Relaxed structures from a DFT study of these cases:
- the reaction SiMe3Cl → SiMe3* + Cl* (SiMe3Cl = chlorotrimethylsilane) on bare Mo(110)
- the reaction SiMe3Cl → SiC3H9* + Cl* (SiMe3Cl = chlorotrimethylsilane) on bare Mo(110)
- the reaction SiMe3Cl → C3H8ClSi* + H* (by C-H scission; SiMe3Cl = chlorotrimethylsilane) on bare Mo(110)
- chlorotrimethylsilane adsorbed on bare Mo(110)

They can include metastable forms and reference structures, such as a clean host or a free molecule. Learned potentials proposed many of the starting structures, and made any amorphous part.

A slab (C3ClH9Mo64Si), relaxed in r2SCAN+rVV10 with the first 32 atoms held:
78
Lattice="10.8912 0 0 -3.6304 10.2683 0 0 0 25" pbc="T T F"
Mo 0.908 1.284 6
Mo 3.63 1.284 6
Mo 6.353 1.284 6
Mo 9.076 1.284 6
Mo 0 3.851 6
Mo 2.723 3.851 6
Mo 5.446 3.851 6
Mo 8.168 3.851 6
Mo -0.908 6.418 6
Mo 1.815 6.418 6
Mo 4.538 6.418 6
Mo 7.261 6.418 6
Mo -1.815 8.985 6
Mo 0.908 8.985 6
Mo 3.63 8.985 6
Mo 6.353 8.985 6
Mo 0 0 8.223
Mo 2.723 0 8.223
Mo 5.446 0 8.223
Mo 8.168 0 8.223
Mo -0.908 2.567 8.223
Mo 1.815 2.567 8.223
Mo 4.538 2.567 8.223
Mo 7.261 2.567 8.223
Mo -1.815 5.134 8.223
Mo 0.908 5.134 8.223
Mo 3.63 5.134 8.223
Mo 6.353 5.134 8.223
Mo -2.723 7.701 8.223
Mo 0 7.701 8.223
Mo 2.723 7.701 8.223
Mo 5.446 7.701 8.223
Mo 6.353 1.284 10.449
Mo 8.168 3.848 10.448
Mo -0.907 6.417 10.449
Mo 4.538 6.418 10.449
Mo 0.906 8.984 10.448
Mo 0.91 1.287 10.458
Mo 3.634 1.283 10.454
Mo 9.076 1.282 10.457
Mo -0.002 3.853 10.454
Mo 2.723 3.851 10.456
Mo 5.436 3.86 10.462
Mo 1.827 6.411 10.462
Mo 7.263 6.415 10.453
Mo -1.816 8.985 10.458
Mo 3.628 8.985 10.454
Mo 6.352 8.982 10.456
Mo 5.445 0 12.586
Mo 8.169 0.008 12.589
Mo 1.801 2.547 12.57
Mo 4.544 2.547 12.576
Mo 7.262 2.567 12.586
Mo 9.975 2.564 12.592
Mo -1.816 5.134 12.587
Mo 0.886 5.133 12.576
Mo 6.367 5.137 12.574
Mo -2.717 7.702 12.589
Mo 0 7.702 12.586
Mo 2.721 7.716 12.574
Mo 5.457 7.717 12.572
Mo -0.908 10.259 12.592
Mo 7.259 10.266 12.596
Mo 3.626 5.126 12.673
Cl 3.383 4.791 15.287
H 6.375 6.489 15.417
H 3.809 8.207 15.406
C 6.108 6.087 16.4
H 2.432 7.765 16.425
C 3.523 7.809 16.386
H 6.487 5.064 16.458
Si 4.281 6.149 16.687
H 3.865 8.522 17.142
H 6.627 6.688 17.154
C 3.787 5.421 18.322
H 4.171 4.406 18.437
H 2.701 5.39 18.428
H 4.189 6.029 19.137

A slab (C3ClH9Mo64Si), relaxed in r2SCAN+rVV10 with the first 32 atoms held:
78
Lattice="10.8912 0 0 -3.6304 10.2683 0 0 0 25" pbc="T T F"
Mo 0.908 1.284 6
Mo 3.63 1.284 6
Mo 6.353 1.284 6
Mo 9.076 1.284 6
Mo 0 3.851 6
Mo 2.723 3.851 6
Mo 5.446 3.851 6
Mo 8.168 3.851 6
Mo -0.908 6.418 6
Mo 1.815 6.418 6
Mo 4.538 6.418 6
Mo 7.261 6.418 6
Mo -1.815 8.985 6
Mo 0.908 8.985 6
Mo 3.63 8.985 6
Mo 6.353 8.985 6
Mo 0 0 8.223
Mo 2.723 0 8.223
Mo 5.446 0 8.223
Mo 8.168 0 8.223
Mo -0.908 2.567 8.223
Mo 1.815 2.567 8.223
Mo 4.538 2.567 8.223
Mo 7.261 2.567 8.223
Mo -1.815 5.134 8.223
Mo 0.908 5.134 8.223
Mo 3.63 5.134 8.223
Mo 6.353 5.134 8.223
Mo -2.723 7.701 8.223
Mo 0 7.701 8.223
Mo 2.723 7.701 8.223
Mo 5.446 7.701 8.223
Mo 0.906 1.281 10.447
Mo 6.346 1.287 10.446
Mo 8.155 3.83 10.413
Mo 0.924 8.998 10.429
Mo 3.629 1.281 10.455
Mo 9.086 1.277 10.451
Mo -0.005 3.854 10.459
Mo 2.72 3.851 10.456
Mo 5.438 3.854 10.456
Mo -0.917 6.421 10.454
Mo 1.818 6.417 10.46
Mo 4.543 6.424 10.454
Mo 7.274 6.401 10.452
Mo -1.823 8.983 10.488
Mo 3.632 8.987 10.457
Mo 6.372 8.977 10.472
Mo 8.127 0 12.549
Mo -0.92 2.6 12.541
Mo 2.73 0.02 12.586
Mo 1.818 2.568 12.581
Mo 4.552 2.567 12.588
Mo 7.25 2.572 12.567
Mo 0.984 5.094 12.597
Mo 3.625 5.143 12.603
Mo 6.363 5.135 12.573
Mo 9.063 5.13 12.589
Mo 0.05 7.699 12.591
Mo 2.718 7.693 12.591
Mo 5.447 7.681 12.586
Mo 1.806 10.265 12.583
Mo -2.739 7.767 12.726
Mo 7.266 10.239 12.73
H 9.888 0.96 14.301
Cl -1.224 6.602 14.504
Si -3.164 9.092 15.094
C 10.295 0.417 15.215
H 2.509 0.155 15.634
H 9.367 0.161 15.733
H 5.729 7.72 15.698
H -0.053 1.186 15.766
H 7.206 6.841 16.091
C 6.743 7.828 16.096
H -0.875 8.746 16.125
C -1.613 9.546 16.07
H 6.665 8.167 17.135
H -1.901 9.807 17.094

A slab (C3ClH9Mo64Si), relaxed in r2SCAN+rVV10 with the first 32 atoms held:
78
Lattice="10.8912 0 0 -3.6304 10.2683 0 0 0 25" pbc="T T F"
Mo 0.908 1.284 6
Mo 3.63 1.284 6
Mo 6.353 1.284 6
Mo 9.076 1.284 6
Mo 0 3.851 6
Mo 2.723 3.851 6
Mo 5.446 3.851 6
Mo 8.168 3.851 6
Mo -0.908 6.418 6
Mo 1.815 6.418 6
Mo 4.538 6.418 6
Mo 7.261 6.418 6
Mo -1.815 8.985 6
Mo 0.908 8.985 6
Mo 3.63 8.985 6
Mo 6.353 8.985 6
Mo 0 0 8.223
Mo 2.723 0 8.223
Mo 5.446 0 8.223
Mo 8.168 0 8.223
Mo -0.908 2.567 8.223
Mo 1.815 2.567 8.223
Mo 4.538 2.567 8.223
Mo 7.261 2.567 8.223
Mo -1.815 5.134 8.223
Mo 0.908 5.134 8.223
Mo 3.63 5.134 8.223
Mo 6.353 5.134 8.223
Mo -2.723 7.701 8.223
Mo 0 7.701 8.223
Mo 2.723 7.701 8.223
Mo 5.446 7.701 8.223
Mo 8.169 3.849 10.448
Mo -0.908 6.418 10.449
Mo 0.906 8.985 10.449
Mo 0.91 1.287 10.459
Mo 3.633 1.283 10.455
Mo 6.353 1.284 10.45
Mo 9.077 1.282 10.456
Mo -0.001 3.852 10.454
Mo 2.724 3.852 10.456
Mo 5.436 3.859 10.462
Mo 1.826 6.411 10.46
Mo 4.539 6.417 10.451
Mo 7.262 6.415 10.454
Mo -1.816 8.985 10.457
Mo 3.627 8.986 10.453
Mo 6.351 8.982 10.457
Mo 8.168 0.006 12.588
Mo 1.802 2.549 12.574
Mo 4.543 2.548 12.576
Mo 7.263 2.564 12.585
Mo 9.976 2.564 12.592
Mo -1.813 5.134 12.584
Mo 0.889 5.133 12.573
Mo 6.368 5.137 12.576
Mo -2.716 7.704 12.588
Mo -0.002 7.702 12.588
Mo 2.719 7.716 12.569
Mo 5.456 7.715 12.576
Mo -0.908 10.26 12.591
Mo 1.815 10.267 12.589
Mo 7.259 10.266 12.595
Mo 3.629 5.131 12.672
Cl 3.383 4.868 15.291
H 6.771 5.728 15.304
H 4.749 8.038 15.406
H 6.487 4.234 16.217
C 6.418 5.323 16.261
C 4.438 7.708 16.403
H 3.389 7.984 16.528
Si 4.699 5.892 16.641
H 7.109 5.681 17.03
H 5.031 8.267 17.133
C 4.103 5.299 18.297
H 4.198 4.215 18.384
H 3.058 5.565 18.459
H 4.697 5.756 19.092

A slab (C3ClH9Mo64Si), relaxed in r2SCAN+rVV10 with the first 32 atoms held:
78
Lattice="10.8912 0 0 -3.6304 10.2683 0 0 0 25" pbc="T T F"
Mo 0.908 1.284 6
Mo 3.63 1.284 6
Mo 6.353 1.284 6
Mo 9.076 1.284 6
Mo 0 3.851 6
Mo 2.723 3.851 6
Mo 5.446 3.851 6
Mo 8.168 3.851 6
Mo -0.908 6.418 6
Mo 1.815 6.418 6
Mo 4.538 6.418 6
Mo 7.261 6.418 6
Mo -1.815 8.985 6
Mo 0.908 8.985 6
Mo 3.63 8.985 6
Mo 6.353 8.985 6
Mo 0 0 8.223
Mo 2.723 0 8.223
Mo 5.446 0 8.223
Mo 8.168 0 8.223
Mo -0.908 2.567 8.223
Mo 1.815 2.567 8.223
Mo 4.538 2.567 8.223
Mo 7.261 2.567 8.223
Mo -1.815 5.134 8.223
Mo 0.908 5.134 8.223
Mo 3.63 5.134 8.223
Mo 6.353 5.134 8.223
Mo -2.723 7.701 8.223
Mo 0 7.701 8.223
Mo 2.723 7.701 8.223
Mo 5.446 7.701 8.223
Mo 0.906 1.281 10.447
Mo 6.346 1.288 10.446
Mo 8.156 3.83 10.414
Mo 0.925 8.998 10.43
Mo 3.63 1.281 10.456
Mo 9.085 1.277 10.45
Mo -0.006 3.853 10.46
Mo 2.719 3.852 10.458
Mo 5.438 3.854 10.457
Mo -0.917 6.42 10.454
Mo 1.818 6.417 10.46
Mo 4.543 6.424 10.454
Mo 7.273 6.401 10.451
Mo -1.823 8.984 10.489
Mo 3.631 8.988 10.456
Mo 6.372 8.976 10.471
Mo 9.971 2.598 12.544
Mo 4.497 10.266 12.549
Mo 2.732 0.02 12.591
Mo 1.819 2.572 12.575
Mo 4.554 2.567 12.589
Mo 7.251 2.572 12.568
Mo 0.982 5.095 12.598
Mo 3.627 5.144 12.601
Mo 6.363 5.137 12.576
Mo 9.065 5.132 12.587
Mo 0.052 7.695 12.589
Mo 2.717 7.695 12.592
Mo 5.448 7.683 12.583
Mo 1.808 10.266 12.583
Mo -2.738 7.766 12.725
Mo 7.267 10.243 12.724
H 9.901 0.966 14.307
Cl -1.221 6.601 14.506
Si -3.079 9.155 15.089
C 10.38 0.478 15.218
H 2.646 0.193 15.51
H 0.055 1.276 15.7
H 9.488 0.235 15.803
H 5.838 7.8 15.784
C -1.489 9.618 15.997
H 7.323 6.92 16.148
C 6.865 7.909 16.147
H -0.771 8.8 16.071
H -1.74 9.936 17.015
H 6.824 8.271 17.18

A slab (C3ClH9Mo64Si), relaxed in r2SCAN+rVV10 with the first 32 atoms held:
78
Lattice="10.8912 0 0 -3.6304 10.2683 0 0 0 25" pbc="T T F"
Mo 0.908 1.284 6
Mo 3.63 1.284 6
Mo 6.353 1.284 6
Mo 9.076 1.284 6
Mo 0 3.851 6
Mo 2.723 3.851 6
Mo 5.446 3.851 6
Mo 8.168 3.851 6
Mo -0.908 6.418 6
Mo 1.815 6.418 6
Mo 4.538 6.418 6
Mo 7.261 6.418 6
Mo -1.815 8.985 6
Mo 0.908 8.985 6
Mo 3.63 8.985 6
Mo 6.353 8.985 6
Mo 0 0 8.223
Mo 2.723 0 8.223
Mo 5.446 0 8.223
Mo 8.168 0 8.223
Mo -0.908 2.567 8.223
Mo 1.815 2.567 8.223
Mo 4.538 2.567 8.223
Mo 7.261 2.567 8.223
Mo -1.815 5.134 8.223
Mo 0.908 5.134 8.223
Mo 3.63 5.134 8.223
Mo 6.353 5.134 8.223
Mo -2.723 7.701 8.223
Mo 0 7.701 8.223
Mo 2.723 7.701 8.223
Mo 5.446 7.701 8.223
Mo 6.348 1.286 10.443
Mo 5.45 3.849 10.442
Mo 0.908 1.283 10.458
Mo 3.628 1.284 10.452
Mo 9.075 1.282 10.456
Mo 0.001 3.852 10.46
Mo 2.726 3.851 10.459
Mo 8.17 3.851 10.451
Mo -0.909 6.419 10.452
Mo 1.81 6.421 10.454
Mo 4.535 6.423 10.462
Mo 7.256 6.424 10.454
Mo -1.815 8.983 10.451
Mo 0.914 8.977 10.454
Mo 3.632 8.981 10.463
Mo 6.359 8.983 10.456
Mo 3.629 5.092 12.549
Mo 0.014 0.005 12.586
Mo 5.441 0.011 12.58
Mo 8.174 0.033 12.559
Mo -0.899 2.571 12.591
Mo 1.807 2.56 12.595
Mo 4.547 2.553 12.592
Mo 7.25 2.581 12.585
Mo 0.896 5.131 12.586
Mo 6.363 5.115 12.582
Mo 9.072 5.136 12.59
Mo 0.005 7.7 12.591
Mo 2.697 7.738 12.641
Mo 5.462 7.67 12.62
Mo 8.167 7.702 12.591
Mo -0.906 10.267 12.587
Cl 3.945 7.394 14.984
H 7.975 0.595 15.24
H 1.502 9.715 15.599
H 5.74 10.025 15.947
C 8.337 0.059 16.128
Si 3.628 8.886 16.541
C 1.817 9.254 16.539
H 1.222 8.35 16.682
H 8.329 0.78 16.952
H 1.586 9.952 17.35
H 5.243 7.687 17.974
C 4.193 7.973 18.055
H 3.602 7.072 18.221
H 4.085 8.615 18.933

A slab (C3ClH9Mo64Si), relaxed in r2SCAN+rVV10 with the first 32 atoms held:
78
Lattice="10.8912 0 0 -3.6304 10.2683 0 0 0 25" pbc="T T F"
Mo 0.908 1.284 6
Mo 3.63 1.284 6
Mo 6.353 1.284 6
Mo 9.076 1.284 6
Mo 0 3.851 6
Mo 2.723 3.851 6
Mo 5.446 3.851 6
Mo 8.168 3.851 6
Mo -0.908 6.418 6
Mo 1.815 6.418 6
Mo 4.538 6.418 6
Mo 7.261 6.418 6
Mo -1.815 8.985 6
Mo 0.908 8.985 6
Mo 3.63 8.985 6
Mo 6.353 8.985 6
Mo 0 0 8.223
Mo 2.723 0 8.223
Mo 5.446 0 8.223
Mo 8.168 0 8.223
Mo -0.908 2.567 8.223
Mo 1.815 2.567 8.223
Mo 4.538 2.567 8.223
Mo 7.261 2.567 8.223
Mo -1.815 5.134 8.223
Mo 0.908 5.134 8.223
Mo 3.63 5.134 8.223
Mo 6.353 5.134 8.223
Mo -2.723 7.701 8.223
Mo 0 7.701 8.223
Mo 2.723 7.701 8.223
Mo 5.446 7.701 8.223
Mo -0.908 6.419 10.449
Mo 0.907 8.984 10.449
Mo 0.909 1.287 10.458
Mo 3.633 1.283 10.452
Mo 6.354 1.283 10.451
Mo 9.077 1.283 10.456
Mo 8.169 3.85 10.451
Mo -0.001 3.853 10.455
Mo 2.725 3.851 10.454
Mo 5.436 3.858 10.459
Mo 1.824 6.411 10.459
Mo 4.539 6.415 10.453
Mo 7.262 6.416 10.452
Mo -1.816 8.985 10.457
Mo 3.628 8.985 10.455
Mo 6.351 8.982 10.459
Mo 5.445 0.003 12.586
Mo 8.172 0.006 12.593
Mo 10.89 0.001 12.597
Mo 1.805 2.551 12.575
Mo 4.536 2.558 12.581
Mo 7.266 2.563 12.581
Mo 9.98 2.561 12.593
Mo 0.885 5.132 12.569
Mo 6.362 5.139 12.581
Mo 9.072 5.133 12.586
Mo -2.717 7.7 12.59
Mo -0.005 7.705 12.585
Mo 2.718 7.723 12.569
Mo 5.457 7.716 12.575
Mo -0.905 10.263 12.59
Mo 3.644 5.125 12.665
Cl 3.183 5.448 15.269
H 4.874 2.415 15.38
H 6.61 4.92 15.386
C 4.436 2.682 16.349
H 3.409 2.313 16.369
C 6.206 5.224 16.359
H 6.195 6.315 16.393
Si 4.527 4.505 16.651
H 5.008 2.149 17.115
H 6.903 4.863 17.121
C 3.814 4.993 18.294
H 2.793 4.626 18.407
H 3.804 6.078 18.415
H 4.418 4.569 19.101

A slab (C3ClH9Mo64Si), relaxed in r2SCAN+rVV10 with the first 32 atoms held:
78
Lattice="10.8912 0 0 -3.6304 10.2683 0 0 0 25" pbc="T T F"
Mo 0.908 1.284 6
Mo 3.63 1.284 6
Mo 6.353 1.284 6
Mo 9.076 1.284 6
Mo 0 3.851 6
Mo 2.723 3.851 6
Mo 5.446 3.851 6
Mo 8.168 3.851 6
Mo -0.908 6.418 6
Mo 1.815 6.418 6
Mo 4.538 6.418 6
Mo 7.261 6.418 6
Mo -1.815 8.985 6
Mo 0.908 8.985 6
Mo 3.63 8.985 6
Mo 6.353 8.985 6
Mo 0 0 8.223
Mo 2.723 0 8.223
Mo 5.446 0 8.223
Mo 8.168 0 8.223
Mo -0.908 2.567 8.223
Mo 1.815 2.567 8.223
Mo 4.538 2.567 8.223
Mo 7.261 2.567 8.223
Mo -1.815 5.134 8.223
Mo 0.908 5.134 8.223
Mo 3.63 5.134 8.223
Mo 6.353 5.134 8.223
Mo -2.723 7.701 8.223
Mo 0 7.701 8.223
Mo 2.723 7.701 8.223
Mo 5.446 7.701 8.223
Mo 6.353 1.285 10.446
Mo 2.723 3.85 10.447
Mo 8.165 3.835 10.428
Mo 0.92 8.992 10.431
Mo 6.356 8.984 10.447
Mo 0.915 1.277 10.454
Mo 3.63 1.293 10.457
Mo 9.086 1.277 10.46
Mo 0 3.842 10.459
Mo 5.45 3.852 10.457
Mo -0.912 6.42 10.456
Mo 1.811 6.423 10.456
Mo 4.54 6.418 10.455
Mo 7.27 6.41 10.466
Mo -1.819 8.976 10.468
Mo 3.627 8.986 10.456
Mo 9.953 2.604 12.548
Mo 2.738 0.01 12.587
Mo 5.44 0.001 12.586
Mo 8.149 0 12.558
Mo 4.571 2.555 12.579
Mo 7.259 2.571 12.589
Mo -1.793 5.121 12.621
Mo 0.966 5.113 12.553
Mo 3.639 5.144 12.584
Mo 6.346 5.126 12.578
Mo 0.025 7.689 12.614
Mo 2.707 7.701 12.588
Mo 5.447 7.687 12.582
Mo 8.104 7.729 12.611
Mo 1.831 2.571 12.705
Mo 7.268 10.246 12.711
Cl -1.462 6.815 14.534
H 1.658 3.54 14.584
H 6.31 10.113 14.6
Si 1.57 0.837 14.801
C 10.748 0.149 15.323
C 1.59 2.686 15.316
H 3.768 0.445 15.927
H 10.247 0.907 15.932
H 0.674 2.905 15.869
H -0.816 9.225 15.92
H 7.282 9.515 15.915
C 2.762 0.038 16.038
H 2.46 2.845 15.957
H 2.407 0.258 17.052

A slab (C3ClH9Mo64Si), relaxed in r2SCAN+rVV10 with the first 32 atoms held:
78
Lattice="10.8912 0 0 -3.6304 10.2683 0 0 0 25" pbc="T T F"
Mo 0.908 1.284 6
Mo 3.63 1.284 6
Mo 6.353 1.284 6
Mo 9.076 1.284 6
Mo 0 3.851 6
Mo 2.723 3.851 6
Mo 5.446 3.851 6
Mo 8.168 3.851 6
Mo -0.908 6.418 6
Mo 1.815 6.418 6
Mo 4.538 6.418 6
Mo 7.261 6.418 6
Mo -1.815 8.985 6
Mo 0.908 8.985 6
Mo 3.63 8.985 6
Mo 6.353 8.985 6
Mo 0 0 8.223
Mo 2.723 0 8.223
Mo 5.446 0 8.223
Mo 8.168 0 8.223
Mo -0.908 2.567 8.223
Mo 1.815 2.567 8.223
Mo 4.538 2.567 8.223
Mo 7.261 2.567 8.223
Mo -1.815 5.134 8.223
Mo 0.908 5.134 8.223
Mo 3.63 5.134 8.223
Mo 6.353 5.134 8.223
Mo -2.723 7.701 8.223
Mo 0 7.701 8.223
Mo 2.723 7.701 8.223
Mo 5.446 7.701 8.223
Mo 3.627 1.283 10.446
Mo -0.008 3.832 10.434
Mo 8.168 3.856 10.449
Mo 7.265 6.418 10.448
Mo -1.817 8.986 10.45
Mo 3.65 8.999 10.433
Mo 0.909 1.285 10.454
Mo 6.352 1.284 10.453
Mo 9.077 1.282 10.464
Mo 2.718 3.853 10.456
Mo 5.438 3.86 10.452
Mo -0.898 6.417 10.461
Mo 1.829 6.419 10.46
Mo 4.534 6.421 10.46
Mo 0.91 8.979 10.46
Mo 6.354 8.979 10.45
Mo 2.733 0.005 12.597
Mo 5.429 0.026 12.6
Mo -0.901 2.56 12.58
Mo 1.804 2.583 12.593
Mo 4.506 2.572 12.568
Mo 7.255 2.568 12.61
Mo 0.925 5.133 12.582
Mo 6.371 5.128 12.579
Mo 9.068 5.138 12.579
Mo -2.708 7.695 12.589
Mo 2.69 7.655 12.618
Mo 5.429 7.707 12.574
Mo -0.034 7.762 12.625
Mo 4.546 10.238 12.593
Mo -3.628 10.267 12.587
Mo 3.708 5.097 12.689
H 6.901 0.888 13.707
C 1.282 6.842 14.33
H 0.907 5.769 14.521
H 0.41 7.442 14.726
Cl 3.75 5.199 15.359
H 4.247 8.517 15.426
Si 2.448 6.837 15.795
C 3.465 8.339 16.167
H 2.822 9.225 16.177
H 0.965 5.366 17.122
H 3.923 8.232 17.154
C 1.535 6.276 17.315
H 0.837 7.054 17.636
H 2.226 6.083 18.139

A slab (C3ClH9Mo64Si), relaxed in r2SCAN+rVV10 with the first 32 atoms held:
78
Lattice="10.8912 0 0 -3.6304 10.2683 0 0 0 25" pbc="T T F"
Mo 0.908 1.284 6
Mo 3.63 1.284 6
Mo 6.353 1.284 6
Mo 9.076 1.284 6
Mo 0 3.851 6
Mo 2.723 3.851 6
Mo 5.446 3.851 6
Mo 8.168 3.851 6
Mo -0.908 6.418 6
Mo 1.815 6.418 6
Mo 4.538 6.418 6
Mo 7.261 6.418 6
Mo -1.815 8.985 6
Mo 0.908 8.985 6
Mo 3.63 8.985 6
Mo 6.353 8.985 6
Mo 0 0 8.223
Mo 2.723 0 8.223
Mo 5.446 0 8.223
Mo 8.168 0 8.223
Mo -0.908 2.567 8.223
Mo 1.815 2.567 8.223
Mo 4.538 2.567 8.223
Mo 7.261 2.567 8.223
Mo -1.815 5.134 8.223
Mo 0.908 5.134 8.223
Mo 3.63 5.134 8.223
Mo 6.353 5.134 8.223
Mo -2.723 7.701 8.223
Mo 0 7.701 8.223
Mo 2.723 7.701 8.223
Mo 5.446 7.701 8.223
Mo -0.909 6.417 10.45
Mo 1.812 6.42 10.442
Mo 0.913 8.982 10.443
Mo 0.9 1.287 10.455
Mo 3.63 1.289 10.461
Mo 6.348 1.289 10.453
Mo 9.077 1.285 10.452
Mo 0.006 3.845 10.456
Mo 2.725 3.845 10.462
Mo 5.452 3.848 10.455
Mo 8.169 3.849 10.453
Mo 4.536 6.417 10.458
Mo 7.26 6.417 10.46
Mo -1.814 8.985 10.456
Mo 3.632 8.985 10.452
Mo 6.354 8.985 10.458
Mo 3.634 5.176 12.549
Mo 8.171 0.004 12.589
Mo 4.564 2.53 12.635
Mo -0.9 2.567 12.591
Mo 1.8 2.6 12.626
Mo 7.257 2.571 12.588
Mo -1.81 5.135 12.591
Mo 6.366 5.14 12.588
Mo 0.901 5.157 12.582
Mo 0.011 7.691 12.588
Mo 2.717 7.716 12.591
Mo 5.456 7.712 12.595
Mo 8.163 7.697 12.59
Mo -0.911 10.234 12.551
Mo 1.821 10.257 12.584
Mo 7.25 10.267 12.588
Cl 3.268 2.832 14.967
H -1.363 9.769 15.31
H 1.629 10.197 15.501
C 2.114 0.084 16.226
H 1.14 0.572 16.153
H 5.935 1.379 16.256
C 5.178 0.599 16.363
Si 3.474 1.3 16.512
H -1.547 9.638 17.056
H 5.409 0.014 17.259
C 3.238 2.31 18.051
H 2.259 2.791 18.06
H 4.002 3.085 18.136
H 3.309 1.665 18.931

A slab (C3ClH9Mo64Si), relaxed in r2SCAN+rVV10 with the first 32 atoms held:
78
Lattice="10.8912 0 0 -3.6304 10.2683 0 0 0 25" pbc="T T F"
Mo 0.908 1.284 6
Mo 3.63 1.284 6
Mo 6.353 1.284 6
Mo 9.076 1.284 6
Mo 0 3.851 6
Mo 2.723 3.851 6
Mo 5.446 3.851 6
Mo 8.168 3.851 6
Mo -0.908 6.418 6
Mo 1.815 6.418 6
Mo 4.538 6.418 6
Mo 7.261 6.418 6
Mo -1.815 8.985 6
Mo 0.908 8.985 6
Mo 3.63 8.985 6
Mo 6.353 8.985 6
Mo 0 0 8.223
Mo 2.723 0 8.223
Mo 5.446 0 8.223
Mo 8.168 0 8.223
Mo -0.908 2.567 8.223
Mo 1.815 2.567 8.223
Mo 4.538 2.567 8.223
Mo 7.261 2.567 8.223
Mo -1.815 5.134 8.223
Mo 0.908 5.134 8.223
Mo 3.63 5.134 8.223
Mo 6.353 5.134 8.223
Mo -2.723 7.701 8.223
Mo 0 7.701 8.223
Mo 2.723 7.701 8.223
Mo 5.446 7.701 8.223
Mo 6.353 1.285 10.446
Mo 2.723 3.85 10.447
Mo 8.165 3.835 10.428
Mo 0.921 8.992 10.431
Mo 6.356 8.984 10.447
Mo 0.915 1.277 10.454
Mo 3.63 1.293 10.457
Mo 9.086 1.277 10.46
Mo 0.001 3.842 10.459
Mo 5.45 3.852 10.457
Mo -0.912 6.42 10.455
Mo 1.811 6.423 10.456
Mo 4.54 6.418 10.455
Mo 7.27 6.41 10.466
Mo -1.819 8.976 10.468
Mo 3.627 8.986 10.457
Mo 9.953 2.603 12.548
Mo 2.738 0.01 12.586
Mo 5.441 0.001 12.586
Mo 8.149 0 12.558
Mo 4.571 2.555 12.58
Mo 7.259 2.57 12.589
Mo -1.793 5.121 12.621
Mo 0.966 5.113 12.553
Mo 3.639 5.144 12.584
Mo 6.346 5.126 12.578
Mo 0.025 7.69 12.614
Mo 2.708 7.701 12.588
Mo 5.447 7.686 12.581
Mo 8.104 7.729 12.611
Mo 1.832 2.571 12.705
Mo 7.267 10.246 12.711
Cl -1.462 6.815 14.534
H 1.667 3.54 14.584
H 6.31 10.118 14.602
Si 1.572 0.837 14.801
C 10.753 0.141 15.324
C 1.582 2.687 15.315
H 3.769 0.462 15.931
H 10.258 0.891 15.946
H 0.658 2.909 15.853
H -0.797 9.23 15.912
H 7.291 9.499 15.903
C 2.767 0.042 16.037
H 2.442 2.844 15.969
H 2.406 0.251 17.05
